Relaxed structures from a DFT study of Cu on Si's site at the C core of the basal 90° Shockley partial in SiC (P63mc)

They can include metastable forms and reference structures, such as a clean host or a free molecule. Learned potentials proposed many of the starting structures, and made any amorphous part.

The defect in the dipole's cell (C448CuSi447, charge -3), relaxed in r2SCAN:
896
Lattice="19.5527 -20.1928 -1.5565 17.7566 20.1928 1.5522 0 0 12.3107" pbc="T T T"
C 8.894 -5.504 -0.054
C 17.576 -17.965 -0.011
Si 19.371 -17.344 -0.006
C 19.452 -15.449 -0.008
Si 15.939 -14.796 -0.009
Si 21.246 -14.825 -0.009
C 15.969 -12.907 -0.01
C 21.282 -12.92 -0.012
Si 14.205 -12.275 -0.011
Si 19.513 -12.289 -0.011
Si 24.855 -12.31 -0.02
C 14.204 -10.405 -0.012
C 19.52 -10.396 -0.011
C 24.864 -10.393 -0.014
Si 12.428 -9.788 -0.013
Si 17.742 -9.766 -0.011
Si 23.084 -9.755 -0.012
Si 28.433 -9.762 -0.016
C 12.413 -7.92 -0.018
C 17.722 -7.875 -0.011
C 23.076 -7.842 -0.01
C 28.442 -7.828 -0.009
Si 8.886 -7.341 -0.029
Si 14.171 -7.284 -0.013
Si 19.489 -7.241 -0.01
Si 24.858 -7.198 -0.009
Si 30.235 -7.207 -0.017
C 14.138 -5.42 -0.013
C 19.439 -5.352 -0.01
C 24.83 -5.284 -0.004
C 30.261 -5.287 -0.02
Si 10.645 -4.864 -0.019
Si 5.418 -4.802 -0.014
Si 15.873 -4.748 -0.01
Si 21.201 -4.706 -0.01
Si 32.083 -4.69 -0.01
Si 26.619 -4.618 0.031
C 10.681 -3.05 -0.016
C 5.491 -2.924 -0.008
C 15.786 -2.863 -0.006
C 21.09 -2.811 -0.013
C 32.163 -2.784 -0.014
Si 13.989 -2.253 -0.003
Si 3.802 -2.231 0.018
Si 19.265 -2.198 -0.009
Si 24.642 -2.115 0.011
Si 30.376 -2.108 -0.027
C 13.799 -0.373 0.003
C 19.061 -0.314 -0.007
C 36.008 -0.304 -0.003
C 26.565 -2.683 0.092
C 4.06 -0.342 0.075
Si 5.978 0.247 0.143
Si 11.938 0.208 0.069
Si 27.169 0.537 0.372
Cu 9.341 0.095 1.06
C 8.083 -3.021 1.36
Si 25.078 0.535 1.403
C 8.889 2.189 1.442
C 20.226 -17.98 1.537
C 22.116 -15.464 1.531
C 16.804 -15.433 1.529
Si 23.923 -14.852 1.522
Si 18.585 -14.81 1.529
C 13.325 -12.885 1.529
C 18.622 -12.913 1.528
C 23.952 -12.934 1.522
Si 16.857 -12.282 1.527
Si 22.18 -12.296 1.526
C 11.549 -10.414 1.527
C 16.86 -10.401 1.527
C 22.19 -10.392 1.527
C 27.539 -10.403 1.522
Si 9.772 -9.803 1.526
Si 15.084 -9.777 1.528
Si 20.409 -9.762 1.528
Si 25.761 -9.754 1.525
C 9.766 -7.946 1.515
C 15.065 -7.899 1.526
C 20.392 -7.862 1.529
C 25.762 -7.828 1.529
Si 11.528 -7.316 1.526
Si 16.823 -7.256 1.528
Si 22.167 -7.225 1.529
Si 27.55 -7.188 1.534
C 6.261 -5.455 1.521
C 11.512 -5.467 1.529
C 16.776 -5.375 1.53
C 22.12 -5.33 1.53
C 27.558 -5.266 1.547
Si 8.039 -4.848 1.463
Si 13.248 -4.791 1.527
Si 18.526 -4.726 1.529
Si 23.892 -4.675 1.533
Si 29.386 -4.656 1.533
C 2.888 -2.87 1.548
C 13.199 -2.929 1.537
C 18.419 -2.835 1.531
C 23.778 -2.781 1.535
C 29.455 -2.758 1.534
Si 6.394 -2.345 1.54
Si 11.422 -2.307 1.521
Si 16.608 -2.217 1.536
Si 21.938 -2.175 1.531
Si 33.119 -2.174 1.529
C 21.696 -0.293 1.528
C 33.358 -0.281 1.503
Si 19.891 0.326 1.536
Si 35.162 0.336 1.527
Si 29.926 0.394 1.526
C 14.373 2.17 1.541
C 19.724 2.219 1.538
Si 10.665 2.681 1.507
Si 5.188 2.791 1.548
Si 16.136 2.811 1.539
Si 21.464 2.864 1.538
Si 31.857 2.893 1.546
C 10.683 4.65 1.528
C 5.244 4.703 1.537
C 16.063 4.708 1.539
C 21.395 4.749 1.544
C 31.919 4.778 1.545
Si 7.06 5.308 1.506
Si 12.449 5.298 1.534
Si 17.829 5.35 1.541
Si 28.425 5.458 1.549
C 7.074 7.241 1.526
C 12.443 7.225 1.538
C 17.796 7.248 1.542
C 23.118 7.281 1.548
C 28.425 7.32 1.544
Si 10.652 7.846 1.535
Si 16.008 7.864 1.542
Si 21.34 7.888 1.545
Si 26.65 7.918 1.549
C 10.658 9.775 1.541
C 16.006 9.763 1.544
C 21.329 9.764 1.544
C 26.644 9.774 1.541
Si 14.228 10.399 1.543
Si 19.558 10.397 1.545
Si 24.868 10.388 1.543
C 24.868 12.25 1.539
C 14.252 12.308 1.547
C 19.573 12.286 1.547
Si 16.042 12.929 1.548
Si 21.351 12.904 1.546
C 21.391 14.781 1.548
Si 27.662 -2.093 1.608
C 11.262 -0.504 1.566
C 1.34 -0.316 1.554
C 16.398 -0.334 1.551
Si 3.16 0.302 1.571
Si 14.55 0.269 1.567
C 3.346 2.197 1.554
C 30.081 2.288 1.559
C 24.91 2.386 1.551
Si 26.661 2.991 1.602
C 26.664 4.845 1.574
Si 23.144 5.404 1.551
C 16.097 14.823 1.551
Si 17.896 15.451 1.553
C 18.004 17.346 1.559
Si 16.26 17.994 1.555
C 28.155 -0.239 1.738
C 6.726 -0.522 1.786
C 8.211 -0.533 2.546
Si 8.803 -2.292 2.889
Si 8.884 -7.33 3.049
C 8.879 -5.483 3.026
Si 10.614 -4.815 3.047
C 10.573 -2.941 3.05
Si 24.684 -2.119 3.043
C 24.413 -0.237 3
C 30.819 -0.249 3.016
Si 22.554 0.36 3.047
Si 7.945 2.73 2.951
C 7.937 4.671 3.04
C 17.571 -17.965 3.069
Si 19.367 -17.343 3.072
C 19.449 -15.448 3.069
Si 15.949 -14.783 3.069
Si 21.242 -14.825 3.068
C 15.976 -12.899 3.068
C 21.28 -12.919 3.065
Si 14.208 -12.277 3.069
Si 19.512 -12.289 3.067
Si 24.855 -12.31 3.059
C 14.206 -10.408 3.068
C 19.52 -10.396 3.067
C 24.865 -10.393 3.064
Si 12.43 -9.792 3.065
Si 17.741 -9.767 3.067
Si 23.085 -9.755 3.066
Si 28.433 -9.761 3.063
C 12.419 -7.93 3.061
C 17.721 -7.876 3.067
C 23.076 -7.843 3.067
C 28.442 -7.827 3.074
Si 14.173 -7.284 3.064
Si 19.488 -7.241 3.068
Si 24.859 -7.199 3.068
Si 30.236 -7.207 3.075
C 14.139 -5.417 3.066
C 19.437 -5.353 3.069
C 24.833 -5.287 3.068
C 30.263 -5.287 3.085
Si 5.419 -4.809 3.071
Si 15.873 -4.746 3.069
Si 21.199 -4.708 3.069
Si 32.089 -4.698 3.076
Si 26.623 -4.62 3.075
C 5.498 -2.939 3.083
C 15.781 -2.858 3.076
C 21.084 -2.816 3.069
C 32.182 -2.802 3.08
C 26.573 -2.687 3.079
Si 3.795 -2.242 3.087
Si 13.98 -2.248 3.076
Si 19.263 -2.199 3.071
Si 30.414 -2.112 3.071
C 13.721 -0.374 3.139
C 3.954 -0.345 3.121
C 19.051 -0.316 3.069
C 35.996 -0.302 3.078
Si 11.79 0.193 3.124
Si 0.505 0.32 3.096
Si 17.242 0.307 3.078
Si 32.563 0.36 3.054
C 6.052 2.139 3.078
C 11.644 2.101 3.072
C 17.068 2.202 3.075
C 22.354 2.246 3.079
C 32.708 2.254 3.078
C 27.525 2.376 3.149
Si 2.489 2.828 3.096
Si 13.422 2.761 3.076
Si 18.817 2.84 3.074
Si 24.068 2.93 3.1
Si 34.485 2.87 3.079
Si 29.276 2.998 3.094
C 13.37 4.673 3.075
C 18.739 4.729 3.078
C 24.029 4.8 3.101
C 29.299 4.849 3.084
Si 9.751 5.267 3.054
Si 15.143 5.324 3.078
Si 20.495 5.372 3.081
Si 25.781 5.445 3.108
Si 31.069 5.436 3.083
C 9.756 7.213 3.073
C 15.12 7.235 3.08
C 20.462 7.261 3.083
C 25.769 7.31 3.092
Si 7.977 7.861 3.068
Si 13.328 7.853 3.078
Si 18.68 7.876 3.081
Si 23.993 7.906 3.087
Si 29.309 7.92 3.083
C 13.331 9.767 3.082
C 18.672 9.764 3.083
C 23.983 9.769 3.082
Si 11.552 10.416 3.08
Si 16.898 10.397 3.083
Si 22.212 10.394 3.083
C 11.569 12.345 3.085
C 16.919 12.296 3.086
C 22.219 12.27 3.083
Si 13.367 12.949 3.085
Si 18.702 12.92 3.086
Si 23.995 12.879 3.077
C 18.755 14.808 3.09
C 13.412 14.851 3.087
Si 20.546 15.432 3.089
Si 15.225 15.466 3.089
C 15.327 17.365 3.091
Si 18.917 17.981 3.099
Si 5.762 0.24 3.161
Si 27.876 0.564 3.444
Si 8.316 0.21 4.269
C 8.066 -3.013 4.505
Si 29.969 0.54 4.474
C 8.78 2.094 4.506
C 20.224 -17.978 4.613
Si 22.037 -17.36 4.616
C 22.114 -15.461 4.607
C 16.802 -15.436 4.608
Si 23.919 -14.85 4.598
Si 18.584 -14.811 4.609
C 13.321 -12.892 4.608
C 18.621 -12.914 4.607
C 23.95 -12.933 4.598
Si 16.857 -12.282 4.607
Si 22.179 -12.296 4.603
C 11.549 -10.413 4.605
C 16.859 -10.4 4.607
C 22.19 -10.392 4.605
C 27.539 -10.403 4.6
Si 9.772 -9.804 4.601
Si 15.083 -9.775 4.606
Si 20.409 -9.761 4.605
Si 25.761 -9.753 4.603
C 9.765 -7.947 4.589
C 15.064 -7.896 4.605
C 20.394 -7.86 4.606
C 25.761 -7.826 4.607
Si 11.527 -7.316 4.59
Si 16.823 -7.256 4.606
Si 22.17 -7.222 4.606
Si 27.545 -7.178 4.613
C 6.26 -5.464 4.603
C 11.508 -5.461 4.582
C 16.776 -5.374 4.608
C 22.128 -5.324 4.607
C 27.535 -5.241 4.625
Si 8.027 -4.854 4.562
Si 13.245 -4.795 4.599
Si 18.526 -4.726 4.608
Si 23.904 -4.668 4.606
Si 29.34 -4.605 4.61
C 2.889 -2.865 4.627
C 13.183 -2.921 4.607
C 18.418 -2.835 4.611
C 23.813 -2.765 4.598
C 29.338 -2.63 4.606
Si 11.405 -2.361 4.609
Si 6.393 -2.287 4.613
Si 16.611 -2.216 4.612
Si 21.951 -2.172 4.6
Si 33.13 -2.175 4.611
C 1.346 -0.316 4.647
C 16.419 -0.332 4.621
C 21.698 -0.293 4.577
C 33.358 -0.282 4.609
Si 14.594 0.279 4.627
Si 19.892 0.327 4.597
Si 35.16 0.336 4.62
Si 25.119 0.387 4.599
C 3.356 2.193 4.642
C 14.394 2.176 4.613
C 19.72 2.22 4.612
C 24.957 2.285 4.632
C 30.139 2.39 4.623
Si 10.664 2.665 4.579
Si 5.201 2.781 4.629
Si 16.15 2.818 4.613
Si 21.458 2.865 4.615
Si 31.891 2.936 4.62
C 10.649 4.618 4.605
C 5.249 4.696 4.619
C 16.069 4.712 4.616
C 21.392 4.75 4.62
C 26.661 4.832 4.65
C 31.939 4.807 4.62
Si 7.061 5.303 4.587
Si 12.441 5.284 4.609
Si 17.833 5.353 4.617
Si 23.138 5.417 4.627
Si 28.425 5.448 4.632
C 7.075 7.237 4.608
C 12.433 7.214 4.615
C 17.798 7.25 4.62
C 23.114 7.29 4.625
C 28.425 7.314 4.624
Si 10.649 7.849 4.61
Si 16.009 7.865 4.618
Si 21.338 7.891 4.622
Si 26.65 7.917 4.628
C 10.657 9.776 4.618
C 16.006 9.764 4.621
C 21.327 9.766 4.622
C 26.643 9.772 4.618
Si 14.228 10.401 4.62
Si 19.557 10.397 4.622
Si 24.869 10.389 4.619
C 14.251 12.311 4.624
C 19.572 12.286 4.624
C 24.868 12.253 4.615
Si 16.042 12.93 4.625
Si 21.351 12.903 4.623
C 16.096 14.824 4.628
C 21.391 14.779 4.626
Si 17.896 15.452 4.63
C 18.002 17.349 4.636
Si 16.256 17.995 4.633
Si 27.381 -2.064 4.674
C 6.56 -0.396 4.717
Si 3.172 0.3 4.673
Si 26.667 2.973 4.676
C 11.018 -0.536 4.812
C 26.894 -0.232 4.799
C 9.474 -0.548 5.5
Si 8.97 -2.379 5.975
C 17.574 -17.965 6.145
C 19.451 -15.449 6.148
Si 15.939 -14.796 6.146
Si 21.243 -14.824 6.146
C 15.969 -12.907 6.145
C 21.281 -12.919 6.143
Si 14.205 -12.275 6.145
Si 19.512 -12.289 6.144
Si 24.853 -12.31 6.136
C 14.204 -10.405 6.144
C 19.52 -10.396 6.144
C 24.864 -10.393 6.141
Si 12.428 -9.788 6.143
Si 17.742 -9.766 6.144
Si 23.084 -9.755 6.143
Si 28.434 -9.76 6.139
C 12.412 -7.919 6.138
C 17.723 -7.875 6.144
C 23.076 -7.842 6.145
C 28.443 -7.827 6.146
Si 8.884 -7.344 6.126
Si 14.169 -7.28 6.143
Si 19.49 -7.241 6.145
Si 24.858 -7.198 6.146
Si 30.236 -7.206 6.139
C 8.891 -5.504 6.103
C 14.132 -5.408 6.144
C 19.44 -5.352 6.145
C 30.261 -5.287 6.135
Si 10.644 -4.879 6.136
Si 5.417 -4.804 6.139
Si 15.872 -4.747 6.146
Si 21.202 -4.706 6.145
Si 32.083 -4.69 6.145
C 10.655 -3.054 6.142
C 5.49 -2.927 6.142
C 21.092 -2.811 6.142
C 32.163 -2.783 6.141
Si 13.982 -2.253 6.149
Si 19.269 -2.197 6.146
Si 30.376 -2.108 6.128
C 19.067 -0.313 6.148
C 24.235 -0.261 6.103
C 30.64 -0.216 6.081
Si 22.49 0.351 6.127
Si 32.497 0.371 6.127
C 11.685 2.12 6.13
C 22.345 2.246 6.15
Si 7.952 2.723 6.084
Si 13.456 2.785 6.142
C 7.95 4.656 6.126
Si 9.755 5.276 6.138
C 9.756 7.215 6.15
Si 7.976 7.864 6.146
Si 19.369 -17.343 6.151
C 24.831 -5.284 6.151
Si 26.62 -4.618 6.186
C 15.778 -2.859 6.151
C 26.565 -2.683 6.247
Si 3.796 -2.234 6.172
Si 24.643 -2.115 6.166
C 13.788 -0.368 6.171
C 4.029 -0.342 6.234
C 36.005 -0.304 6.154
Si 11.979 0.222 6.199
Si 0.498 0.322 6.174
Si 17.247 0.31 6.157
C 6.087 2.15 6.189
C 17.069 2.204 6.156
C 32.696 2.256 6.157
C 27.514 2.354 6.228
Si 18.82 2.839 6.154
Si 24.063 2.934 6.154
Si 29.267 2.947 6.177
Si 34.481 2.866 6.161
C 13.379 4.686 6.151
C 18.74 4.729 6.157
C 24.027 4.802 6.159
C 29.292 4.818 6.17
Si 15.152 5.332 6.153
Si 20.497 5.372 6.16
Si 25.781 5.443 6.182
Si 31.062 5.424 6.161
C 15.122 7.239 6.156
C 20.462 7.261 6.161
C 25.768 7.308 6.169
Si 13.329 7.853 6.153
Si 18.68 7.877 6.16
Si 23.993 7.905 6.164
Si 29.309 7.921 6.161
C 13.333 9.765 6.157
C 18.672 9.764 6.161
C 23.983 9.769 6.16
Si 11.554 10.412 6.158
Si 16.897 10.397 6.16
Si 22.212 10.393 6.16
C 11.575 12.334 6.163
C 16.919 12.297 6.163
C 22.218 12.269 6.161
Si 13.37 12.947 6.165
Si 18.702 12.92 6.164
Si 23.995 12.873 6.156
C 13.418 14.848 6.169
C 18.754 14.809 6.168
Si 20.546 15.434 6.167
Si 15.228 15.465 6.168
C 15.334 17.364 6.172
Si 18.916 17.982 6.18
Si 5.91 0.248 6.286
Si 27.169 0.537 6.527
Si 9.399 0.206 7.332
C 8.084 -3.011 7.544
Si 8.038 -4.854 7.625
Si 25.079 0.535 7.559
C 8.967 2.109 7.562
C 20.226 -17.979 7.693
C 22.115 -15.463 7.686
C 16.804 -15.433 7.685
Si 23.92 -14.851 7.679
Si 18.584 -14.809 7.685
C 13.325 -12.885 7.684
C 18.622 -12.913 7.683
C 23.95 -12.933 7.676
Si 16.856 -12.282 7.683
Si 22.179 -12.296 7.681
C 11.548 -10.413 7.683
C 16.86 -10.4 7.682
C 22.19 -10.392 7.682
C 27.54 -10.402 7.676
Si 9.772 -9.803 7.682
Si 15.083 -9.776 7.682
Si 20.409 -9.762 7.683
Si 25.761 -9.754 7.68
C 9.765 -7.944 7.672
C 15.065 -7.897 7.679
C 20.392 -7.862 7.684
C 25.762 -7.828 7.684
Si 11.528 -7.318 7.683
Si 16.823 -7.256 7.682
Si 22.167 -7.225 7.684
Si 27.55 -7.188 7.69
C 6.261 -5.452 7.677
C 11.51 -5.465 7.685
C 16.777 -5.374 7.683
C 22.121 -5.33 7.685
C 27.558 -5.265 7.702
Si 13.239 -4.784 7.683
Si 18.527 -4.726 7.684
Si 23.893 -4.675 7.688
Si 29.386 -4.656 7.689
C 2.888 -2.87 7.704
C 13.172 -2.899 7.691
C 18.42 -2.835 7.684
C 23.779 -2.781 7.69
C 29.455 -2.758 7.69
Si 6.381 -2.352 7.685
Si 11.389 -2.308 7.678
Si 16.612 -2.216 7.689
Si 21.94 -2.174 7.686
Si 33.119 -2.174 7.685
C 11.158 -0.42 7.728
C 1.337 -0.316 7.715
C 16.408 -0.332 7.7
C 21.698 -0.292 7.683
C 33.357 -0.281 7.659
Si 3.151 0.303 7.735
Si 14.58 0.281 7.721
Si 19.896 0.328 7.691
Si 35.161 0.336 7.683
Si 29.926 0.394 7.681
C 3.346 2.197 7.713
C 14.384 2.177 7.695
C 19.726 2.22 7.693
C 30.081 2.288 7.715
C 24.91 2.386 7.706
Si 5.185 2.797 7.705
Si 10.752 2.75 7.664
Si 16.147 2.818 7.694
Si 21.466 2.865 7.693
Si 31.857 2.893 7.701
C 5.243 4.704 7.693
C 10.685 4.663 7.681
C 16.066 4.712 7.694
C 21.395 4.749 7.699
C 26.664 4.845 7.73
C 31.919 4.778 7.7
Si 7.057 5.309 7.663
Si 12.463 5.309 7.691
Si 17.832 5.353 7.696
Si 23.144 5.405 7.706
Si 28.425 5.458 7.705
C 7.074 7.239 7.681
C 12.442 7.227 7.694
C 17.797 7.25 7.698
C 23.118 7.282 7.703
C 28.425 7.32 7.699
Si 10.651 7.849 7.691
Si 16.009 7.866 7.697
Si 21.34 7.888 7.7
Si 26.65 7.918 7.705
C 10.658 9.775 7.696
C 16.006 9.764 7.699
C 21.329 9.765 7.7
C 26.643 9.774 7.696
Si 14.228 10.399 7.699
Si 19.558 10.397 7.7
Si 24.868 10.388 7.698
C 24.867 12.25 7.695
C 14.252 12.308 7.702
C 19.573 12.286 7.702
Si 16.042 12.929 7.703
Si 21.351 12.903 7.7
C 16.096 14.823 7.707
C 21.391 14.781 7.703
Si 17.896 15.45 7.708
C 18.003 17.346 7.716
Si 16.259 17.994 7.711
Si 27.662 -2.093 7.763
Si 26.661 2.991 7.758
C 6.715 -0.511 7.892
C 28.155 -0.239 7.894
C 8.227 -0.493 8.575
Si 8.814 -2.302 9.117
Si 7.947 2.721 9.131
C 17.57 -17.964 9.224
Si 19.366 -17.342 9.228
C 19.449 -15.447 9.225
Si 15.949 -14.783 9.224
Si 21.242 -14.824 9.224
C 15.976 -12.899 9.223
C 21.28 -12.919 9.221
Si 14.207 -12.277 9.224
Si 19.512 -12.289 9.222
Si 24.855 -12.31 9.212
C 14.206 -10.407 9.222
C 19.52 -10.396 9.222
C 24.865 -10.393 9.219
Si 12.43 -9.792 9.221
Si 17.741 -9.767 9.222
Si 23.085 -9.755 9.221
Si 28.433 -9.761 9.219
C 12.419 -7.929 9.216
C 17.721 -7.876 9.221
C 23.077 -7.843 9.223
C 28.442 -7.827 9.229
Si 8.884 -7.328 9.207
Si 14.173 -7.283 9.217
Si 19.488 -7.242 9.223
Si 24.859 -7.199 9.223
Si 30.236 -7.207 9.231
C 8.879 -5.478 9.186
C 14.139 -5.414 9.214
C 19.438 -5.353 9.223
C 24.833 -5.287 9.224
C 30.263 -5.288 9.24
Si 5.419 -4.808 9.229
Si 10.615 -4.817 9.207
Si 15.874 -4.746 9.222
Si 21.2 -4.708 9.224
Si 32.089 -4.698 9.231
Si 26.623 -4.62 9.231
C 5.5 -2.935 9.237
C 10.578 -2.939 9.207
C 15.784 -2.858 9.224
C 21.085 -2.816 9.223
C 32.182 -2.802 9.236
C 26.573 -2.687 9.234
Si 3.795 -2.244 9.244
Si 13.986 -2.25 9.233
Si 19.264 -2.199 9.225
Si 24.684 -2.119 9.199
Si 30.414 -2.112 9.227
C 19.054 -0.316 9.222
C 35.995 -0.302 9.235
C 24.413 -0.237 9.156
C 30.818 -0.249 9.172
Si 17.248 0.309 9.233
Si 22.554 0.36 9.203
Si 32.563 0.36 9.21
C 6.065 2.136 9.226
C 11.666 2.117 9.228
C 17.07 2.203 9.231
C 22.354 2.246 9.235
C 32.707 2.254 9.234
Si 13.444 2.774 9.239
Si 18.819 2.841 9.231
Si 34.484 2.87 9.235
Si 29.275 2.998 9.249
C 7.948 4.654 9.178
C 13.376 4.681 9.231
C 18.74 4.73 9.234
C 29.299 4.849 9.239
Si 9.756 5.273 9.22
Si 15.15 5.329 9.235
Si 20.496 5.373 9.237
Si 31.069 5.436 9.239
C 9.755 7.212 9.228
C 15.121 7.238 9.236
C 20.462 7.262 9.238
C 25.769 7.31 9.248
Si 7.976 7.864 9.223
Si 13.329 7.855 9.236
Si 18.68 7.877 9.237
Si 23.993 7.906 9.242
Si 29.309 7.92 9.239
C 13.331 9.767 9.238
C 18.672 9.764 9.238
C 23.983 9.769 9.237
Si 11.552 10.416 9.236
Si 16.898 10.397 9.238
Si 22.212 10.394 9.238
C 11.569 12.345 9.24
C 16.919 12.297 9.241
C 22.219 12.271 9.239
Si 13.367 12.949 9.24
Si 18.702 12.919 9.242
Si 23.995 12.878 9.233
C 18.755 14.808 9.246
C 13.412 14.851 9.242
Si 20.546 15.431 9.245
Si 15.225 15.466 9.245
C 15.327 17.365 9.247
C 13.738 -0.368 9.266
C 3.973 -0.347 9.276
Si 5.783 0.237 9.313
Si 11.866 0.204 9.313
Si 0.504 0.321 9.256
C 27.525 2.376 9.304
Si 2.488 2.829 9.254
Si 24.068 2.93 9.256
C 24.029 4.8 9.256
Si 25.781 5.445 9.263
Si 18.916 17.981 9.256
Si 27.875 0.564 9.6
Si 8.381 0.22 10.413
Si 29.969 0.54 10.629
C 9.766 -7.947 10.743
Si 11.527 -7.314 10.747
C 11.511 -5.46 10.737
Si 8.025 -4.848 10.728
C 8.058 -3.011 10.682
C 21.697 -0.293 10.733
C 8.792 2.103 10.658
Si 7.063 5.3 10.743
C 20.225 -17.977 10.765
C 22.116 -15.461 10.761
C 16.802 -15.435 10.763
Si 23.923 -14.851 10.753
Si 18.584 -14.811 10.764
C 13.321 -12.892 10.763
C 18.622 -12.914 10.762
C 23.952 -12.933 10.752
Si 16.857 -12.282 10.763
Si 22.18 -12.296 10.758
C 11.549 -10.413 10.76
C 16.86 -10.4 10.762
C 22.19 -10.392 10.76
C 27.538 -10.404 10.754
Si 9.772 -9.803 10.756
Si 15.084 -9.775 10.76
Si 20.409 -9.761 10.761
Si 25.761 -9.753 10.758
C 15.065 -7.897 10.758
C 20.394 -7.86 10.761
C 25.761 -7.826 10.763
Si 16.823 -7.256 10.76
Si 22.17 -7.222 10.762
Si 27.545 -7.179 10.768
C 6.258 -5.466 10.76
C 16.776 -5.375 10.761
C 22.127 -5.324 10.762
C 27.535 -5.242 10.781
Si 13.253 -4.8 10.756
Si 18.526 -4.726 10.762
Si 23.904 -4.668 10.761
Si 29.34 -4.605 10.765
C 2.891 -2.864 10.783
C 13.209 -2.938 10.757
C 18.419 -2.836 10.763
C 23.812 -2.765 10.753
C 29.337 -2.63 10.762
Si 11.438 -2.36 10.766
Si 6.398 -2.295 10.782
Si 16.613 -2.217 10.767
Si 21.95 -2.172 10.756
Si 33.129 -2.175 10.767
Si 27.381 -2.064 10.829
C 1.356 -0.316 10.801
C 16.42 -0.333 10.768
C 33.358 -0.282 10.765
Si 3.189 0.298 10.833
Si 14.595 0.278 10.788
Si 19.89 0.326 10.753
Si 35.159 0.337 10.776
Si 25.118 0.387 10.755
C 3.362 2.192 10.793
C 14.394 2.176 10.771
C 19.719 2.219 10.769
C 24.957 2.285 10.787
C 30.139 2.39 10.778
Si 10.673 2.664 10.758
Si 5.208 2.78 10.79
Si 16.149 2.817 10.772
Si 21.458 2.864 10.771
Si 31.89 2.936 10.775
Si 26.667 2.973 10.831
C 10.651 4.619 10.761
C 5.25 4.694 10.769
C 16.069 4.712 10.772
C 21.392 4.75 10.776
C 26.661 4.832 10.805
C 31.939 4.807 10.776
Si 12.442 5.285 10.771
Si 17.833 5.352 10.774
Si 23.137 5.417 10.783
Si 28.424 5.448 10.788
C 7.074 7.236 10.753
C 12.434 7.215 10.771
C 17.798 7.25 10.775
C 23.114 7.289 10.781
C 28.425 7.314 10.78
Si 10.649 7.849 10.77
Si 16.01 7.866 10.775
Si 21.338 7.891 10.778
Si 26.65 7.917 10.783
C 10.657 9.775 10.773
C 16.007 9.764 10.776
C 21.327 9.766 10.777
C 26.643 9.772 10.774
Si 14.228 10.401 10.776
Si 19.557 10.397 10.778
Si 24.869 10.39 10.775
C 14.251 12.311 10.779
C 19.572 12.286 10.78
C 24.868 12.254 10.771
Si 16.042 12.929 10.78
Si 21.351 12.903 10.779
C 16.096 14.824 10.783
C 21.392 14.78 10.782
Si 17.896 15.452 10.785
C 18.002 17.349 10.793
Si 16.255 17.995 10.789
C 11.131 -0.54 10.889
C 6.625 -0.403 10.85
C 26.894 -0.232 10.955
C 9.62 -0.667 11.318
Si 9.028 -2.271 12.126
C 30.64 -0.216 12.236
C 24.234 -0.261 12.258
Si 0.501 0.322 12.327
Si 17.237 0.306 12.316
Si 22.489 0.35 12.283
Si 32.496 0.371 12.282
C 6.088 2.148 12.337
C 11.67 2.113 12.292
C 17.066 2.2 12.313
C 22.345 2.246 12.305
C 32.696 2.256 12.313
Si 7.96 2.709 12.278
Si 2.487 2.832 12.326
Si 13.434 2.775 12.304
Si 18.816 2.837 12.311
Si 24.063 2.934 12.309
Si 29.267 2.947 12.332
Si 34.481 2.867 12.316
C 7.941 4.67 12.267
C 13.377 4.683 12.307
C 18.739 4.727 12.313
C 24.027 4.802 12.314
C 29.292 4.818 12.325
Si 9.751 5.266 12.304
Si 15.147 5.328 12.31
Si 20.495 5.371 12.315
Si 25.78 5.443 12.337
Si 31.062 5.425 12.317
C 9.757 7.214 12.305
C 15.122 7.237 12.312
C 20.462 7.261 12.316
C 25.768 7.308 12.324
Si 7.977 7.859 12.3
Si 13.329 7.852 12.311
Si 18.68 7.876 12.315
Si 23.993 7.905 12.32
Si 29.309 7.922 12.316
C 13.333 9.765 12.313
C 18.672 9.764 12.316
C 23.983 9.769 12.315
Si 11.554 10.411 12.314
Si 16.897 10.397 12.316
Si 22.211 10.393 12.316
C 11.575 12.333 12.318
C 16.919 12.297 12.319
C 22.217 12.268 12.317
Si 13.37 12.947 12.32
Si 18.702 12.92 12.319
Si 23.994 12.873 12.313
C 13.418 14.848 12.324
C 18.755 14.809 12.323
Si 20.546 15.435 12.324
Si 15.227 15.465 12.324
C 15.334 17.363 12.328
Si 18.919 17.982 12.335
C 27.514 2.353 12.383
